Relaxed surfaces of AgAlSnSe4 (I-4)

Miller indices refer to the conventional cell with roughly a = 6.1 Å, c = 10.8 Å. A slab's termination, or an adsorbate's site, needn't be the most stable one. Unless it was free, the lattice is the bulk crystal's, which may come from another functional.

A (101) slab (3 Ag, 3 Al, 12 Se and 3 Sn atoms), relaxed in r2SCAN+rVV10 with the first 9 atoms held:
21
Lattice="5.907 0 0 -2.9535 6.1166 0 0 0 29.35" pbc="T T F"
Ag 2.953 3.264 11.805
Se 4.488 1.193 12.373
Al 0 5.61 13.098
Se 1.456 3.871 13.892
Sn 0 1.838 14.391
Se -1.535 5.904 14.923
Se 4.451 2.501 16.377
Ag 2.953 0.412 16.977
Se 1.535 4.458 17.545
Se -1.691 4.15 7.451
Se 4.427 0.492 8.349
Al 3.246 2.462 8.715
Sn 0.01 4.763 9.245
Se 1.218 2.549 9.859
Se -1.467 5.375 11.211
Al 0.014 2.762 18.299
Se 1.445 0.996 19.025
Sn 2.861 5.145 19.669
Se 4.293 2.997 20.053
Ag 0.086 4.349 21.233
Se 1.96 5.768 21.879

A (110) slab (8 Ag, 8 Al, 32 Se and 8 Sn atoms), relaxed in r2SCAN+rVV10:
56
Lattice="8.3537 0 0 0 10.7125 0 0 0 31.219" pbc="T T F"
Se 5.451 6.667 7.232
Se 0.995 7.79 7.844
Se 2.459 3.839 8.385
Al 7.036 7.887 8.387
Sn 8.221 0.829 8.961
Sn 4.342 5.252 9.108
Se 6.421 3.746 9.484
Se 1.747 9.391 9.475
Ag 4.118 10.242 9.701
Ag 0.594 4.745 9.806
Se 6.557 9.61 9.84
Se 4.205 6.87 11.155
Se 0.165 1.681 11.446
Al 2.056 7.872 11.424
Se 4.17 1.504 11.496
Se 8.334 6.681 11.453
Al 6.347 2.62 11.573
Ag 4.211 5.462 13.362
Ag 8.307 10.677 13.411
Se 2.077 3.864 13.548
Se 2.108 9.088 13.485
Se 6.189 9.104 13.488
Sn 4.147 10.642 13.513
Sn 8.316 5.271 13.608
Se 6.246 3.795 13.672
Se 0.005 1.495 15.621
Se 4.199 1.459 15.554
Al 2.117 2.645 15.603
Se 8.349 6.851 15.598
Al 6.237 8.001 15.616
Se 4.154 6.816 15.665
Se 2.107 9.152 17.547
Sn 0.037 10.627 17.611
Se 2.165 3.748 17.731
Se 6.245 3.732 17.734
Sn 4.207 5.286 17.706
Se 6.276 9.221 17.671
Ag 0.046 5.321 17.808
Ag 4.143 0.106 17.857
Al 2.007 7.976 19.646
Se 4.184 6.861 19.723
Se 0.02 1.325 19.766
Al 6.297 2.515 19.795
Se 8.188 7.037 19.773
Se 4.149 1.514 20.064
Se 1.796 4.253 21.379
Ag 7.759 10.102 21.413
Ag 4.236 4.886 21.518
Se 6.607 4.035 21.744
Se 1.932 9.103 21.735
Sn 4.012 10.608 22.111
Sn 0.132 6.186 22.258
Al 1.317 2.531 22.832
Se 5.894 9.195 22.834
Se 7.358 2.434 23.375
Se 2.902 1.311 23.987

A (211) slab (4 Ag, 4 Al, 16 Se and 4 Sn atoms), relaxed in r2SCAN+rVV10 with the first 10 atoms held:
28
Lattice="6.7923 0 0 -0.9132 10.7278 0 0 0 24.3434" pbc="T T F"
Se 4.188 5.392 10.417
Ag 1.655 6.068 10.731
Se 2.994 1.39 10.961
Se 1.551 8.487 11.783
Sn 5.879 9.102 12.014
Se 0.458 4.342 12.33
Al 5.051 5.255 12.655
Se -0.036 0.732 12.982
Ag 4.224 1.408 13.296
Se 4.649 7.457 13.526
Se 2.79 3.798 7.265
Se 1.785 8.65 7.944
Se 6.427 2.784 8.337
Al 1.032 4.741 8.481
Se 0.204 6.993 8.645
Sn 4.087 3.107 9.342
Se 4.882 9.666 9.719
Al 2.49 9.761 10.016
Ag 0.375 1.438 10.401
Se 4.094 3.836 14.286
Sn 1.635 4.587 14.673
Se 2.292 10.344 14.919
Al 1.078 0.608 15.205
Ag -0.331 7.853 15.356
Se 1.868 6.747 15.793
Se 0.697 2.745 16.163
Sn 4.63 1.057 16.629
Se 5.698 10.008 16.695

A (100) slab (4 Ag, 4 Al, 16 Se and 4 Sn atoms), relaxed in r2SCAN+rVV10 with the first 10 atoms held:
28
Lattice="5.907 0 0 0 10.7125 0 0 0 26.2514" pbc="T T F"
Ag 0 0 11.688
Al 2.953 2.678 11.688
Sn 0 5.356 11.688
Se 1.419 3.817 13.144
Se 4.451 6.896 13.107
Se 4.41 1.539 13.223
Se 1.535 9.173 13.186
Sn 2.953 0 14.642
Ag 2.953 5.356 14.642
Al 0 8.034 14.642
Se 3.783 7.382 7.251
Se 1.915 8.958 7.368
Se 5.258 0.13 7.563
Al 5.508 8.542 8.652
Sn 3.195 10.644 9
Ag 3.198 5.769 9.204
Se 1.025 6.898 9.968
Se 1.55 1.559 10.068
Se 4.466 3.813 10.225
Se 4.178 9.027 10.641
Se 1.601 1.703 15.986
Se 4.719 3.935 16.119
Se 1.369 6.882 16.164
Se 4.24 9.065 16.151
Ag 5.751 0.191 16.717
Al 2.662 3.583 17.056
Sn 5.573 5.783 17.955
Se 1.61 4.221 18.956
